Relaxed surfaces of RbAlSe2O8 (P-3)

Miller indices refer to the conventional cell with roughly a = 4.9 Å, c = 8.4 Å. A slab's termination, or an adsorbate's site, needn't be the most stable one. Unless it was free, the lattice is the bulk crystal's, which may come from another functional.

A (0001) slab (4 Al, 32 O, 4 Rb and 8 Se atoms), relaxed in r2SCAN:
48
Lattice="4.9122 0 0 0 8.5081 0 0 0 33.0045" pbc="T T F"
Rb 0.013 0.002 8.433
O 4.89 2.777 8.948
O 2.47 7.156 8.959
Se 4.901 2.846 10.557
Se 2.464 7.081 10.581
O 0.598 1.395 11.102
O 3.362 3.014 11.128
O 0.924 4.085 11.108
O 3.072 5.65 11.099
O 0.904 7.296 11.084
O 3.416 8.331 11.1
Al 0.005 0.016 12.248
Al 2.448 4.239 12.207
O 1.523 0.168 13.348
O 1.546 5.476 13.328
O 4.308 7.117 13.345
O 4.012 1.224 13.375
O 1.845 2.859 13.361
O 3.952 4.432 13.356
Se 2.456 1.421 13.89
Se 4.911 5.671 13.87
O 2.444 1.414 15.505
O 0.012 5.676 15.487
Rb 2.464 4.262 16.488
Rb 4.904 8.5 16.516
O 0.012 2.84 17.499
O 2.444 7.086 17.518
Se 0 2.833 19.115
Se 2.457 7.091 19.134
O 0.611 1.395 19.644
O 3.356 3.03 19.63
O 3.417 8.33 19.648
O 0.933 4.086 19.656
O 3.06 5.645 19.659
O 0.91 7.286 19.676
Al 0.008 0.015 20.797
Al 2.451 4.238 20.757
O 1.532 0.169 21.897
O 4.006 1.24 21.877
O 1.858 2.859 21.902
O 3.952 4.431 21.904
O 1.552 5.466 21.921
O 4.296 7.113 21.905
Se 2.467 1.408 22.448
Se 4.905 5.681 22.423
O 4.899 5.606 24.046
O 2.478 1.477 24.056
Rb 2.443 4.252 24.572

A (0001) slab (2 Al, 16 O, 2 Rb and 4 Se atoms), relaxed in r2SCAN with the first 12 atoms held:
24
Lattice="4.9122 0 0 -2.4561 4.2541 0 0 0 31.997" pbc="T T F"
Al 0 0 12.226
O 1.511 0.171 13.351
O 4.008 1.223 13.351
O 1.849 2.86 13.351
Se 2.456 1.418 13.879
O 2.456 1.418 15.495
Rb 0 0 16.502
O 0 2.836 17.51
Se 0 2.836 19.126
O 0.607 1.394 19.653
O -1.552 3.031 19.653
O 0.945 4.083 19.653
Rb 0 0 8.384
O 0 2.836 8.909
Se 0 2.836 10.564
O 0.615 1.362 11.026
O -1.584 3.04 11.026
O 0.969 4.106 11.026
Al 0 0 20.846
O 1.541 0.173 21.873
O 3.992 1.248 21.873
O 1.835 2.833 21.873
Se 2.456 1.418 22.473
O 2.456 1.418 24.076

A (11-22) slab (5 Al, 40 O, 5 Rb and 10 Se atoms), relaxed in r2SCAN:
60
Lattice="8.5081 0 0 0 9.8626 0 0 0 27.6751" pbc="T T F"
O 0.368 5.342 8.018
O 1.579 7.813 8.042
O 3.003 5.574 8.496
Se 1.459 6.322 8.645
Rb 0.023 9.812 9.253
O 7.241 2.408 9.403
O 5.684 4.569 9.505
Al 4.14 5.346 9.788
O 1.307 6.517 10.328
O 5.854 9.269 10.292
Se 6.776 3.592 10.381
O 4.465 6.994 10.353
O 7.125 6.945 10.606
O 8.117 4.479 10.806
O 3.222 4.325 10.948
Se 5.779 7.813 10.965
Al 0.022 6.112 11.596
O 6.036 3.102 11.739
Rb 4.086 1.153 11.809
O 1.31 0.326 12.198
Se 2.876 4.683 12.542
O 0.216 7.799 12.46
O 5.541 7.975 12.59
O 1.379 5.336 12.718
O 2.886 8.132 12.761
O 7.317 5.643 13.039
O 4.091 5.702 12.99
Se 1.39 8.797 13.03
O 2.914 3.315 13.387
Rb 0 2.447 13.838
Al 4.254 7.378 13.838
O 5.594 1.579 14.288
Se 7.119 5.959 14.646
O 1.191 9.113 14.636
O 4.417 9.054 14.685
O 5.622 6.624 14.914
O 7.129 9.419 14.957
Se 5.632 0.21 15.133
O 2.967 6.781 15.085
O 8.292 6.957 15.215
O 7.198 4.567 15.477
O 2.472 1.792 15.936
Rb 4.422 3.74 15.866
Al 8.486 8.644 16.079
O 5.286 0.568 16.727
Se 2.73 6.942 16.71
O 0.391 0.414 16.869
O 1.384 7.811 17.069
Se 1.732 1.302 17.295
O 4.043 7.761 17.322
O 7.202 8.239 17.347
O 2.654 5.486 17.383
Al 4.368 9.409 17.887
O 2.824 0.324 18.17
O 1.267 2.485 18.272
Rb 8.485 4.944 18.422
Se 7.05 8.433 19.03
O 5.505 9.181 19.179
O 6.929 6.943 19.633
O 8.14 9.413 19.657

A (10-10) slab (3 Al, 24 O, 3 Rb and 6 Se atoms), relaxed in r2SCAN:
36
Lattice="4.9122 0 0 0 8.5522 0 0 0 30.1278" pbc="T T F"
O 4.463 4.835 8.079
O 4.853 7.371 9.181
Se 0.025 5.754 9.291
O 1.654 5.461 9.683
Rb 2.432 8.382 10.46
O 4.063 5.363 10.699
O 1.084 3.237 10.922
Al 2.485 4.51 10.972
O 3.423 3.076 11.767
O 0.143 1.046 12.133
Se 0.085 2.657 12.11
O 1.862 5.498 12.353
O 0.584 3.249 13.571
Se 2.469 6.013 13.795
O 2.449 7.621 13.81
O 4.028 5.49 13.939
O 1.528 5.408 15.008
Rb 0 0 15.064
O 3.385 3.144 15.12
Al 0 4.276 15.064
O 0.884 3.062 16.189
O 2.463 0.931 16.318
Se 2.443 2.539 16.332
O 4.328 5.303 16.557
O 3.05 3.054 17.774
Se 4.827 5.895 18.018
O 4.769 7.506 17.995
O 1.49 5.477 18.361
Al 2.427 4.042 19.156
O 3.829 5.315 19.206
O 0.849 3.19 19.429
Rb 2.48 0.17 19.667
O 3.258 3.091 20.444
Se 4.887 2.798 20.837
O 0.06 1.181 20.947
O 0.449 3.717 22.049
